Relaxed structures from a DFT study of an adatom of Se on free-standing monolayer GaSe

They can include metastable forms and reference structures, such as a clean host or a free molecule. Learned potentials proposed many of the starting structures, and made any amorphous part.

A slab (Ga72Se73, charge +2), relaxed in r2SCAN+rVV10:
145
Lattice="22.5035 0 0 -11.2517 19.4886 0 0 0 21" pbc="T T F"
Se -9.29 18.356 7.308
Se -0.018 2.204 7.406
Se 14.962 2.166 7.432
Se 18.701 2.195 7.397
Se 16.857 5.448 7.433
Se -7.475 15.132 7.445
Se -5.591 18.396 7.445
Se 5.595 18.395 7.449
Se 9.334 18.403 7.406
Se 3.747 2.178 7.526
Se 7.493 2.169 7.469
Se 11.231 2.166 7.46
Se -1.881 5.446 7.45
Se 5.625 5.421 7.497
Se 9.364 5.42 7.478
Se 13.108 5.425 7.453
Se -3.749 8.673 7.47
Se 0.011 8.661 7.494
Se 3.753 8.658 7.511
Se 7.495 8.665 7.503
Se 11.24 8.669 7.478
Se 14.992 8.68 7.46
Se -5.618 11.906 7.466
Se -1.862 11.903 7.48
Se 1.888 11.902 7.505
Se 5.63 11.909 7.51
Se 9.369 11.906 7.497
Se 13.12 11.915 7.469
Se -3.73 15.145 7.461
Se 0.012 15.149 7.479
Se 3.756 15.149 7.493
Se 11.239 15.155 7.526
Se -1.869 18.401 7.466
Se 1.866 18.399 7.469
Se 1.88 5.408 7.568
Se 7.509 15.156 7.567
Ga -11.184 19.45 8.341
Ga 18.702 0.037 8.535
Ga 20.571 3.273 8.536
Ga 7.522 0.002 8.628
Ga 11.246 0.005 8.63
Ga 14.972 0.015 8.616
Ga 1.836 3.218 8.619
Ga 9.372 3.255 8.634
Ga 13.096 3.262 8.612
Ga 16.81 3.287 8.57
Ga 11.242 6.502 8.634
Ga 14.975 6.516 8.612
Ga 18.725 6.515 8.617
Ga -1.876 9.747 8.646
Ga 13.119 9.744 8.634
Ga 16.87 9.746 8.63
Ga -3.741 12.984 8.633
Ga 15.011 12.973 8.628
Ga -9.33 16.232 8.577
Ga -5.599 16.225 8.61
Ga -1.864 16.236 8.633
Ga 1.872 16.239 8.645
Ga 9.383 16.29 8.618
Ga -7.471 19.452 8.577
Ga 5.661 3.267 8.656
Ga -0.024 6.517 8.658
Ga 3.785 6.513 8.686
Ga 7.509 6.501 8.66
Ga 1.88 9.744 8.672
Ga 5.629 9.742 8.675
Ga 9.376 9.735 8.66
Ga 0.005 12.989 8.652
Ga 3.753 12.988 8.671
Ga 7.504 12.954 8.685
Ga 11.253 12.952 8.656
Ga 5.596 16.25 8.657
Ga -11.016 19.353 10.733
Ga 18.583 0.123 10.965
Ga 13.092 3.264 11.046
Ga 16.769 3.31 11.001
Ga 20.436 3.334 10.966
Ga 14.971 6.518 11.046
Ga -9.317 16.206 11.012
Ga -5.595 16.222 11.043
Ga -7.442 19.454 11.012
Ga 7.528 0 11.06
Ga 11.248 0.006 11.063
Ga 14.964 0.02 11.053
Ga 2.064 3.319 11.091
Ga 5.698 3.269 11.087
Ga 9.383 3.254 11.069
Ga -0.019 6.505 11.086
Ga 3.8 6.522 11.117
Ga 7.517 6.5 11.094
Ga 11.247 6.499 11.067
Ga 18.716 6.519 11.053
Ga -1.876 9.744 11.079
Ga 1.877 9.743 11.105
Ga 5.631 9.741 11.11
Ga 9.381 9.728 11.094
Ga 13.125 9.736 11.069
Ga 16.87 9.745 11.063
Ga 7.503 12.936 11.116
Ga 11.269 12.919 11.086
Ga -7.488 12.969 11.06
Ga -3.741 12.984 11.066
Ga 0.003 12.991 11.084
Ga 3.753 12.991 11.104
Ga 9.409 16.042 11.09
Ga -1.863 16.236 11.066
Ga 1.875 16.241 11.078
Ga 5.609 16.252 11.084
Se -0.113 2.045 11.973
Se 9.424 18.564 11.972
Se 3.802 2.123 12.228
Se 11.248 2.167 12.229
Se 14.972 2.183 12.208
Se 18.655 2.222 12.177
Se -1.903 5.398 12.227
Se 9.385 5.41 12.244
Se 13.121 5.417 12.221
Se 16.847 5.43 12.208
Se -3.758 8.659 12.232
Se 11.259 8.656 12.244
Se 14.999 8.663 12.229
Se -5.619 11.906 12.231
Se -1.873 11.904 12.242
Se 13.149 11.896 12.25
Se 11.314 15.134 12.227
Se -7.482 15.151 12.21
Se -3.741 15.152 12.226
Se 0.006 15.159 12.242
Se -9.348 18.39 12.177
Se -5.611 18.392 12.21
Se -1.868 18.401 12.23
Se 1.874 18.413 12.232
Se 5.626 18.438 12.226
Se 7.524 2.153 12.25
Se 1.876 5.413 12.259
Se 5.645 5.408 12.278
Se -0.007 8.649 12.259
Se 3.752 8.666 12.285
Se 7.507 8.658 12.265
Se 1.875 11.91 12.26
Se 5.622 11.906 12.285
Se 9.39 11.895 12.278
Se 3.758 15.17 12.258
Se 7.502 15.157 12.258
Se 21.492 0.584 13.692

A slab (Ga72Se73, charge +2, net moment 2 μB), relaxed in r2SCAN+rVV10:
145
Lattice="22.5035 0 0 -11.2517 19.4886 0 0 0 21" pbc="T T F"
Se 3.775 2.158 7.142
Se 18.728 2.158 7.139
Se -1.883 5.437 7.14
Se 1.883 5.437 7.14
Se 0 2.175 7.215
Se 7.506 2.166 7.169
Se 11.251 2.165 7.168
Se 14.997 2.166 7.168
Se 5.625 5.413 7.182
Se 9.373 5.408 7.196
Se 13.129 5.408 7.195
Se 16.878 5.413 7.182
Se -3.756 8.665 7.171
Se -0.001 8.659 7.183
Se 3.755 8.665 7.171
Se 7.495 8.664 7.192
Se 11.251 8.664 7.225
Se 15.008 8.664 7.193
Se -5.629 11.911 7.171
Se -1.881 11.905 7.197
Se 1.88 11.905 7.198
Se 5.628 11.911 7.171
Se 9.373 11.918 7.194
Se 13.129 11.918 7.195
Se -7.504 15.157 7.179
Se -3.759 15.157 7.199
Se -0.001 15.158 7.23
Se 3.758 15.157 7.199
Se 7.502 15.156 7.175
Se 11.251 15.161 7.187
Se -9.362 18.395 7.158
Se -5.628 18.407 7.185
Se -1.878 18.412 7.195
Se 1.877 18.412 7.195
Se 5.627 18.406 7.183
Se 9.361 18.394 7.158
Ga 3.751 0.006 8.327
Ga 7.495 0.011 8.342
Ga 11.251 0.013 8.344
Ga 15.008 0.011 8.341
Ga 18.751 0.007 8.326
Ga 5.639 3.245 8.332
Ga 9.379 3.234 8.342
Ga 13.123 3.234 8.341
Ga 16.865 3.244 8.33
Ga 1.925 3.277 8.265
Ga 20.578 3.275 8.264
Ga -3.754 6.507 8.332
Ga 0 6.489 8.318
Ga 3.753 6.507 8.332
Ga 7.497 6.497 8.341
Ga 11.251 6.482 8.34
Ga 15.006 6.496 8.34
Ga -1.882 9.732 8.341
Ga 1.881 9.732 8.341
Ga -5.618 9.754 8.343
Ga 5.618 9.754 8.343
Ga 9.361 9.755 8.342
Ga 13.141 9.755 8.342
Ga -7.491 12.996 8.346
Ga -3.764 12.986 8.346
Ga -0.001 12.974 8.342
Ga 3.763 12.985 8.345
Ga 7.491 12.997 8.345
Ga 11.251 12.997 8.346
Ga -9.373 16.233 8.342
Ga -5.638 16.243 8.346
Ga 5.639 16.242 8.344
Ga 9.37 16.232 8.341
Ga -1.892 16.251 8.344
Ga 1.89 16.251 8.343
Ga 11.251 19.457 8.266
Ga 2.088 3.353 10.69
Ga 20.412 3.351 10.689
Ga 11.25 19.248 10.696
Ga 3.753 0.006 10.762
Ga 7.495 0.011 10.775
Ga 11.251 0.012 10.778
Ga 15.008 0.01 10.773
Ga 18.749 0.006 10.76
Ga 5.655 3.248 10.769
Ga 9.382 3.235 10.775
Ga 13.121 3.235 10.774
Ga 16.848 3.248 10.768
Ga 0 6.486 10.753
Ga 3.766 6.518 10.771
Ga 7.499 6.498 10.775
Ga 11.251 6.482 10.779
Ga 15.003 6.497 10.774
Ga 18.737 6.519 10.77
Ga -1.881 9.73 10.773
Ga 1.88 9.73 10.773
Ga -5.62 9.755 10.776
Ga 5.62 9.755 10.776
Ga 9.361 9.754 10.78
Ga 13.141 9.754 10.78
Ga -7.49 12.992 10.779
Ga -3.763 12.985 10.78
Ga -0.001 12.974 10.782
Ga 3.762 12.984 10.779
Ga 7.49 12.993 10.778
Ga 11.251 12.993 10.78
Ga -5.638 16.243 10.778
Ga 5.638 16.242 10.776
Ga 9.364 16.213 10.778
Ga 13.137 16.214 10.779
Ga -1.892 16.25 10.782
Ga 1.89 16.25 10.782
Se 0 2.192 11.563
Se 7.507 2.167 11.949
Se 14.996 2.167 11.947
Se -1.883 5.419 11.94
Se 1.882 5.421 11.942
Se 5.624 5.412 11.93
Se 9.372 5.407 11.923
Se 13.13 5.407 11.923
Se 16.878 5.411 11.929
Se -0.001 8.641 11.923
Se -3.755 8.664 11.947
Se 3.754 8.664 11.946
Se 7.494 8.662 11.929
Se 11.251 8.662 11.897
Se 15.009 8.662 11.928
Se -1.88 11.899 11.926
Se 1.879 11.899 11.924
Se 9.372 11.916 11.932
Se 13.13 11.915 11.932
Se -3.759 15.157 11.929
Se 0 15.157 11.896
Se 3.759 15.157 11.926
Se 11.25 15.159 11.941
Se -5.636 18.413 11.932
Se -1.88 18.414 11.928
Se 1.879 18.414 11.928
Se 5.635 18.413 11.93
Se 3.771 2.164 11.954
Se 11.252 2.167 11.951
Se 18.732 2.163 11.954
Se -5.628 11.908 11.954
Se 5.627 11.908 11.953
Se -7.5 15.154 11.951
Se 7.498 15.153 11.952
Se -9.367 18.398 11.952
Se 9.364 18.396 11.95
Se -0.005 2.106 13.861

A slab (Ga72Se73), relaxed in r2SCAN+rVV10:
145
Lattice="22.5035 0 0 -11.2517 19.4886 0 0 0 21" pbc="T T F"
Se 0.001 2.18 7.096
Se 3.75 2.165 7.127
Se 7.502 2.165 7.12
Se 11.252 2.165 7.119
Se 15.004 2.165 7.126
Se 18.752 2.182 7.094
Se -1.875 5.41 7.13
Se 1.877 5.416 7.12
Se 5.626 5.414 7.119
Se 9.377 5.413 7.12
Se 13.128 5.414 7.12
Se 16.877 5.417 7.12
Se -3.75 8.662 7.122
Se 0 8.662 7.122
Se 3.75 8.662 7.121
Se 7.501 8.661 7.119
Se 11.252 8.661 7.119
Se 15.003 8.662 7.121
Se -5.625 11.91 7.122
Se -1.875 11.91 7.123
Se 1.875 11.91 7.121
Se 5.624 11.907 7.119
Se 9.376 11.911 7.126
Se 13.129 11.906 7.119
Se 7.488 15.149 7.095
Se 11.264 15.149 7.095
Se -7.504 15.159 7.13
Se -3.75 15.157 7.122
Se 0 15.157 7.121
Se 3.753 15.159 7.13
Se -9.363 18.399 7.096
Se -5.622 18.406 7.12
Se -1.875 18.405 7.121
Se 1.872 18.406 7.119
Se 5.611 18.399 7.093
Se 9.377 18.406 7.163
Ga 18.716 0.021 8.247
Ga 9.375 16.2 8.25
Ga 0.034 0.02 8.251
Ga 7.503 0.001 8.281
Ga 11.251 0.001 8.281
Ga 5.628 3.249 8.281
Ga 9.377 3.248 8.28
Ga 13.125 3.249 8.281
Ga 20.628 3.239 8.28
Ga 1.873 3.252 8.28
Ga 16.88 3.253 8.28
Ga -3.753 6.498 8.283
Ga 0.003 6.498 8.283
Ga 3.753 6.497 8.281
Ga 7.502 6.496 8.28
Ga 11.252 6.496 8.28
Ga 15.001 6.497 8.281
Ga -5.625 9.744 8.282
Ga -1.875 9.744 8.282
Ga 1.875 9.744 8.282
Ga 5.627 9.742 8.281
Ga 9.377 9.741 8.28
Ga 13.127 9.742 8.281
Ga -7.501 12.989 8.283
Ga -3.75 12.992 8.282
Ga 0 12.992 8.282
Ga 3.751 12.989 8.282
Ga 7.496 12.992 8.28
Ga 11.257 12.992 8.279
Ga -5.623 16.242 8.282
Ga -1.875 16.24 8.282
Ga 1.873 16.242 8.282
Ga 5.634 16.245 8.279
Ga 13.119 16.245 8.28
Ga -7.498 19.484 8.28
Ga 3.748 19.484 8.279
Ga 7.503 0.001 10.713
Ga 11.251 0.001 10.712
Ga 0.117 0.067 10.68
Ga 18.637 0.066 10.674
Ga 5.627 3.248 10.712
Ga 9.377 3.248 10.712
Ga 13.127 3.248 10.712
Ga 16.886 3.25 10.715
Ga 20.628 3.231 10.717
Ga 1.869 3.251 10.715
Ga -3.752 6.495 10.714
Ga 0.002 6.496 10.713
Ga 3.753 6.497 10.712
Ga 7.502 6.496 10.712
Ga 11.252 6.496 10.712
Ga 15.002 6.496 10.713
Ga -5.625 9.745 10.714
Ga -1.875 9.744 10.714
Ga 1.875 9.744 10.714
Ga 5.627 9.743 10.713
Ga 9.377 9.743 10.711
Ga 13.127 9.742 10.712
Ga -7.502 12.991 10.713
Ga -3.75 12.992 10.714
Ga 0 12.993 10.714
Ga 3.752 12.991 10.713
Ga 7.495 12.998 10.714
Ga 11.258 12.996 10.714
Ga 9.376 16.105 10.678
Ga -5.625 16.242 10.713
Ga -1.875 16.24 10.714
Ga 1.875 16.242 10.713
Ga 5.64 16.25 10.717
Ga 13.113 16.247 10.717
Ga -7.501 19.481 10.715
Ga 3.753 19.482 10.713
Se 9.375 18.406 11.64
Se 0.004 2.172 11.903
Se 3.749 2.164 11.865
Se 7.502 2.166 11.872
Se 11.252 2.166 11.872
Se 15.004 2.164 11.864
Se 18.75 2.169 11.901
Se -1.875 5.405 11.865
Se 1.878 5.415 11.873
Se 5.627 5.413 11.872
Se 9.377 5.413 11.871
Se 13.127 5.413 11.872
Se 16.876 5.415 11.873
Se -3.749 8.661 11.874
Se 0 8.661 11.874
Se 3.751 8.662 11.872
Se 7.502 8.661 11.872
Se 11.252 8.661 11.872
Se 15.003 8.661 11.872
Se -5.626 11.91 11.874
Se -1.875 11.91 11.873
Se 1.876 11.911 11.874
Se 5.626 11.907 11.873
Se 9.377 11.912 11.864
Se 13.128 11.907 11.873
Se -7.508 15.162 11.865
Se -3.751 15.158 11.873
Se 0.002 15.158 11.873
Se 3.758 15.161 11.865
Se 7.498 15.152 11.902
Se 11.255 15.151 11.902
Se -9.369 18.405 11.902
Se -5.623 18.406 11.873
Se -1.875 18.406 11.872
Se 1.874 18.406 11.872
Se 5.62 18.407 11.901
Se 9.36 18.411 13.907

A slab (Ga72Se73), relaxed in r2SCAN+rVV10:
145
Lattice="22.5035 0 0 -11.2517 19.4886 0 0 0 21" pbc="T T F"
Se 7.517 2.171 7.439
Se 11.273 2.172 7.445
Se 5.64 5.424 7.439
Se 9.399 5.426 7.442
Se 3.74 8.661 7.431
Se 7.518 8.676 7.445
Se 5.608 11.904 7.428
Se -1.882 18.396 7.432
Se 1.861 18.392 7.429
Se 3.765 2.173 7.452
Se 15.029 2.176 7.49
Se -1.877 5.368 7.545
Se 1.866 5.411 7.46
Se 13.146 5.42 7.478
Se 16.892 5.387 7.536
Se -3.762 8.639 7.507
Se -0.021 8.636 7.489
Se 11.268 8.674 7.478
Se 15.002 8.66 7.508
Se -5.65 11.909 7.506
Se -1.902 11.894 7.476
Se 1.852 11.896 7.457
Se 9.4 11.926 7.489
Se 13.112 11.933 7.536
Se -0.023 15.144 7.457
Se 3.735 15.149 7.464
Se -7.54 15.178 7.544
Se -3.783 15.152 7.489
Se -5.634 18.398 7.462
Se 18.775 2.121 7.611
Se 7.506 15.166 7.562
Se 11.225 15.198 7.609
Se 5.634 18.405 7.561
Se 0.009 2.091 7.731
Se 9.397 18.417 7.732
Se -9.438 18.45 7.732
Ga 7.507 0.004 8.598
Ga 14.952 0.004 8.621
Ga 5.646 3.259 8.604
Ga 9.394 3.257 8.597
Ga 13.138 3.252 8.63
Ga 3.758 6.5 8.597
Ga 7.519 6.506 8.597
Ga 11.264 6.502 8.626
Ga -1.887 9.734 8.65
Ga 1.868 9.729 8.615
Ga 5.621 9.737 8.589
Ga 9.386 9.751 8.63
Ga 7.481 12.946 8.621
Ga -3.765 12.986 8.65
Ga -0.021 12.98 8.621
Ga 3.735 12.974 8.61
Ga -1.892 16.241 8.615
Ga 1.852 16.235 8.611
Ga -0.01 19.487 8.589
Ga 3.81 0.044 8.671
Ga 16.887 3.228 8.714
Ga 1.945 3.279 8.67
Ga -3.745 6.484 8.69
Ga 0.006 6.476 8.666
Ga 15.01 6.492 8.666
Ga 16.874 9.741 8.666
Ga 13.128 9.751 8.666
Ga -7.508 13.003 8.689
Ga 11.241 13.009 8.713
Ga 5.586 16.217 8.67
Ga -5.64 16.255 8.666
Ga 20.624 3.243 8.777
Ga 9.344 16.224 8.806
Ga 13.121 16.238 8.775
Ga 7.47 19.467 8.807
Ga 11.211 19.466 9.02
Ga 7.546 0.01 11.029
Ga 11.223 0 11.02
Ga 14.86 0.005 11.039
Ga 5.674 3.275 11.038
Ga 9.401 3.263 11.027
Ga 3.784 6.533 11.028
Ga 7.527 6.509 11.027
Ga 1.869 9.729 11.046
Ga 5.613 9.721 11.02
Ga 7.437 12.868 11.038
Ga 3.717 12.955 11.044
Ga -1.892 16.242 11.047
Ga 1.826 16.229 11.045
Ga 3.921 0.06 11.082
Ga 13.133 3.255 11.062
Ga 2.017 3.37 11.08
Ga -3.744 6.492 11.121
Ga 0.018 6.49 11.101
Ga 11.263 6.502 11.058
Ga 15.009 6.489 11.098
Ga -1.885 9.738 11.08
Ga 9.387 9.745 11.062
Ga 16.876 9.742 11.097
Ga 13.126 9.751 11.097
Ga -7.501 12.999 11.121
Ga -3.761 12.986 11.08
Ga -0.025 12.977 11.051
Ga 11.235 13.023 11.149
Ga 5.525 16.183 11.093
Ga -5.622 16.258 11.101
Ga 16.898 3.215 11.15
Ga -1.848 3.254 11.199
Ga 9.271 16.104 11.24
Ga -9.357 16.259 11.198
Ga 7.329 19.457 11.24
Ga 0.161 0.097 11.489
Se 14.974 2.146 12.248
Se 7.542 2.178 12.187
Se 11.254 2.161 12.194
Se 5.658 5.442 12.187
Se 9.387 5.419 12.201
Se 13.122 5.411 12.235
Se 0 8.667 12.23
Se 3.759 8.67 12.203
Se 7.499 8.665 12.193
Se 11.248 8.657 12.235
Se 5.568 11.842 12.217
Se -1.885 11.904 12.234
Se 1.846 11.888 12.206
Se 9.346 11.894 12.247
Se 7.341 14.964 12.245
Se -0.034 15.142 12.207
Se 3.661 15.105 12.23
Se -3.746 15.154 12.23
Se -1.866 18.408 12.203
Se 1.785 18.388 12.217
Se 5.375 18.363 12.246
Se 3.843 2.218 12.256
Se 0.176 2.408 12.305
Se -1.866 5.444 12.304
Se 16.879 5.403 12.274
Se 1.951 5.506 12.255
Se -3.754 8.665 12.261
Se 15 8.659 12.255
Se -5.624 11.904 12.26
Se 13.12 11.913 12.274
Se -7.469 15.15 12.304
Se -9.087 18.435 12.306
Se -5.512 18.424 12.256
Se 18.771 2.136 12.369
Se 11.239 15.183 12.369
Se 8.517 17.905 12.756
Se 10.364 19.004 13.572

A slab (Ga72Se73, charge +1, net moment 1 μB), relaxed in r2SCAN+rVV10:
145
Lattice="22.5035 0 0 -11.2517 19.4886 0 0 0 21" pbc="T T F"
Se 0.007 2.191 7.147
Se 18.746 2.19 7.15
Se -9.351 18.399 7.148
Se 5.6 18.398 7.147
Se 3.756 2.168 7.184
Se 7.504 2.167 7.18
Se 11.25 2.167 7.18
Se 14.998 2.168 7.185
Se -1.875 5.416 7.191
Se 1.881 5.42 7.184
Se 5.629 5.416 7.181
Se 9.377 5.415 7.182
Se 13.125 5.416 7.182
Se 16.873 5.42 7.185
Se -3.751 8.663 7.185
Se 0.001 8.663 7.184
Se 3.752 8.663 7.182
Se 7.502 8.661 7.183
Se 11.252 8.661 7.183
Se 15.002 8.663 7.183
Se -5.625 11.909 7.184
Se -1.875 11.909 7.185
Se 1.875 11.909 7.184
Se 5.624 11.906 7.186
Se 9.376 11.908 7.192
Se 13.129 11.906 7.187
Se 7.485 15.146 7.162
Se 11.268 15.146 7.161
Se -7.498 15.156 7.188
Se -3.749 15.157 7.183
Se -0.001 15.157 7.183
Se 3.748 15.156 7.188
Se -5.616 18.406 7.178
Se -1.875 18.406 7.18
Se 1.867 18.406 7.179
Se 9.378 18.414 7.228
Ga 0.053 0.031 8.273
Ga 3.77 0.002 8.334
Ga 7.509 0.005 8.342
Ga 11.244 0.005 8.342
Ga 14.984 0.002 8.334
Ga 18.701 0.029 8.27
Ga -1.875 3.248 8.325
Ga 1.886 3.259 8.335
Ga 5.637 3.254 8.343
Ga 9.377 3.251 8.343
Ga 13.116 3.254 8.343
Ga 16.867 3.26 8.337
Ga -3.757 6.504 8.345
Ga 0.006 6.503 8.344
Ga 3.76 6.502 8.344
Ga 7.504 6.495 8.345
Ga 11.249 6.495 8.345
Ga 14.993 6.501 8.345
Ga -5.627 9.745 8.346
Ga -1.875 9.746 8.346
Ga 1.877 9.744 8.346
Ga 5.627 9.737 8.346
Ga 9.377 9.732 8.347
Ga 13.127 9.737 8.346
Ga -7.496 12.986 8.346
Ga -3.749 12.992 8.346
Ga -0.001 12.992 8.345
Ga 3.746 12.985 8.345
Ga 7.496 12.978 8.343
Ga 11.257 12.979 8.342
Ga -9.369 16.243 8.328
Ga -5.616 16.243 8.342
Ga -1.875 16.242 8.344
Ga 1.866 16.243 8.342
Ga 5.618 16.243 8.329
Ga 9.377 16.202 8.271
Ga 0.214 0.105 10.695
Ga 18.539 0.102 10.692
Ga 9.378 15.997 10.699
Ga 3.786 0.004 10.77
Ga 7.511 0.005 10.774
Ga 11.242 0.006 10.774
Ga 14.969 0.006 10.77
Ga -1.875 3.247 10.759
Ga 1.898 3.27 10.772
Ga 5.639 3.255 10.774
Ga 9.376 3.251 10.776
Ga 13.114 3.255 10.775
Ga 16.855 3.27 10.774
Ga -3.756 6.502 10.776
Ga 0.005 6.501 10.775
Ga 3.762 6.502 10.776
Ga 7.504 6.495 10.777
Ga 11.249 6.494 10.778
Ga 14.992 6.502 10.777
Ga -5.627 9.744 10.779
Ga -1.875 9.745 10.778
Ga 1.876 9.743 10.778
Ga 5.626 9.733 10.778
Ga 9.377 9.73 10.779
Ga 13.127 9.733 10.778
Ga -7.496 12.986 10.777
Ga -3.749 12.991 10.778
Ga -0.001 12.991 10.777
Ga 3.745 12.985 10.776
Ga 7.491 12.962 10.779
Ga 11.262 12.961 10.778
Ga -9.366 16.241 10.762
Ga -5.616 16.242 10.774
Ga -1.875 16.242 10.776
Ga 1.866 16.242 10.773
Ga 5.616 16.241 10.764
Se 9.378 18.429 11.56
Se 0.008 2.173 11.944
Se 3.757 2.166 11.931
Se 7.504 2.166 11.939
Se 11.249 2.166 11.94
Se 14.996 2.167 11.932
Se 18.746 2.171 11.942
Se -1.875 5.401 11.924
Se 1.881 5.419 11.937
Se 5.629 5.414 11.941
Se 9.377 5.413 11.94
Se 13.124 5.414 11.941
Se 16.872 5.42 11.939
Se -3.75 8.66 11.94
Se 0 8.66 11.939
Se 3.751 8.662 11.942
Se 7.501 8.659 11.942
Se 11.252 8.659 11.942
Se 15.003 8.662 11.943
Se -5.625 11.91 11.941
Se -1.875 11.909 11.939
Se 1.875 11.91 11.941
Se 5.621 11.903 11.942
Se 9.377 11.905 11.938
Se 13.132 11.903 11.942
Se -7.506 15.162 11.929
Se -3.75 15.158 11.938
Se 0.001 15.158 11.938
Se 3.755 15.161 11.929
Se -5.615 18.406 11.939
Se -1.875 18.406 11.939
Se 1.866 18.406 11.938
Se 7.49 15.148 11.952
Se 11.264 15.148 11.952
Se -9.353 18.402 11.952
Se 5.605 18.403 11.954
Se 9.36 18.339 13.853

A slab (Ga72Se73, charge +1, net moment 1 μB), relaxed in r2SCAN+rVV10:
145
Lattice="22.5035 0 0 -11.2517 19.4886 0 0 0 21" pbc="T T F"
Se -9.233 18.324 6.795
Se -7.41 15.054 6.857
Se -5.489 18.38 6.857
Se 3.744 2.264 6.988
Se -3.687 15.122 7.011
Se 11.164 15.115 6.989
Se 7.523 2.185 7.063
Se 11.282 2.169 7.111
Se 5.633 5.439 7.105
Se 9.387 5.421 7.106
Se 13.143 5.405 7.133
Se -3.725 8.614 7.138
Se 15.015 8.635 7.111
Se 3.749 8.661 7.128
Se 7.5 8.663 7.117
Se 11.251 8.65 7.106
Se -5.593 11.853 7.06
Se -1.844 11.877 7.096
Se 1.892 11.901 7.13
Se 5.626 11.912 7.128
Se 9.359 11.892 7.105
Se 13.122 11.881 7.064
Se 0.045 15.148 7.096
Se -1.809 18.407 7.06
Se 1.93 18.408 7.138
Se 15.038 2.163 7.178
Se -1.847 5.334 7.238
Se 1.866 5.398 7.176
Se 16.898 5.385 7.178
Se 0.007 8.629 7.153
Se 3.783 15.169 7.153
Se 7.51 15.175 7.176
Se 5.71 18.422 7.238
Se 18.79 2.145 7.254
Se 0.037 2.08 7.365
Se 9.47 18.418 7.365
Ga 3.898 0.012 7.914
Ga 13.191 16.108 7.915
Ga -5.596 16.224 8.066
Ga 5.64 3.259 8.216
Ga -7.474 12.962 8.167
Ga -3.73 12.971 8.213
Ga 11.25 12.975 8.216
Ga -1.846 16.234 8.213
Ga -10.944 19.312 8.171
Ga -3.71 19.481 8.167
Ga 11.286 0.004 8.267
Ga 15.026 0.004 8.34
Ga 13.138 3.249 8.304
Ga 9.397 3.254 8.253
Ga 3.763 6.505 8.292
Ga 7.514 6.501 8.275
Ga 11.259 6.493 8.279
Ga 15.008 6.488 8.304
Ga 18.762 6.475 8.34
Ga -1.865 9.731 8.294
Ga 1.88 9.739 8.3
Ga 5.628 9.744 8.286
Ga 9.379 9.732 8.275
Ga 13.132 9.725 8.253
Ga 16.892 9.714 8.268
Ga 0.011 12.987 8.27
Ga 3.758 12.992 8.3
Ga 7.501 12.978 8.292
Ga 1.893 16.24 8.294
Ga 16.884 3.245 8.372
Ga 1.939 3.26 8.355
Ga 0.008 6.491 8.356
Ga 5.635 16.237 8.356
Ga 9.399 16.18 8.356
Ga 18.78 0.027 8.473
Ga 20.618 3.212 8.473
Ga 3.82 0.12 10.33
Ga 13.058 16.122 10.331
Se -9.922 18.722 10.405
Ga -5.656 16.258 10.502
Ga -7.523 13.041 10.604
Ga -3.765 13.008 10.643
Ga -1.896 16.246 10.643
Ga -3.803 19.485 10.604
Ga 11.22 0.004 10.699
Ga 5.62 3.249 10.657
Ga 9.373 3.25 10.684
Ga 13.109 3.254 10.736
Ga 3.757 6.512 10.722
Ga 7.506 6.494 10.706
Ga 11.248 6.499 10.712
Ga 14.988 6.51 10.736
Ga 5.625 9.745 10.718
Ga 9.381 9.742 10.706
Ga 13.124 9.748 10.684
Ga -1.885 9.761 10.727
Ga 1.871 9.751 10.733
Ga 16.859 9.77 10.699
Ga -0.013 13.001 10.701
Ga 3.743 12.994 10.733
Ga 7.491 12.98 10.722
Ga 11.249 12.998 10.657
Ga 1.856 16.242 10.727
Ga 14.963 0.005 10.771
Ga 1.88 3.262 10.791
Ga 16.848 3.266 10.807
Ga -0.004 6.513 10.785
Ga 18.73 6.528 10.771
Ga 5.609 16.237 10.785
Ga 9.368 16.231 10.792
Ga 18.711 0.04 10.899
Ga 20.573 3.266 10.9
Se -3.825 15.201 11.749
Se -7.578 15.29 11.678
Se -5.778 18.408 11.677
Se 3.749 2.059 11.803
Se 7.475 2.139 11.8
Se 13.137 11.946 11.8
Se -5.665 11.977 11.804
Se 11.344 15.214 11.803
Se -1.953 18.408 11.804
Se 11.221 2.162 11.871
Se 14.963 2.171 11.932
Se 1.901 5.435 11.922
Se 5.624 5.387 11.856
Se 9.37 5.404 11.865
Se 13.111 5.423 11.89
Se 16.853 5.446 11.932
Se -3.777 8.712 11.894
Se -0.009 8.691 11.911
Se 3.755 8.668 11.889
Se 7.505 8.66 11.872
Se 11.257 8.673 11.865
Se 14.991 8.691 11.871
Se -1.909 11.945 11.853
Se 1.857 11.921 11.881
Se 5.623 11.904 11.889
Se 9.399 11.926 11.856
Se 7.496 15.126 11.922
Se -0.046 15.17 11.852
Se 3.721 15.151 11.911
Se 1.819 18.404 11.894
Se -1.901 5.474 11.963
Se 5.561 18.399 11.963
Se 18.699 2.197 12.051
Se -0.006 2.404 12.172
Se 9.168 18.293 12.172
Ga -11.236 19.481 12.331
Se -10.061 18.791 14.205
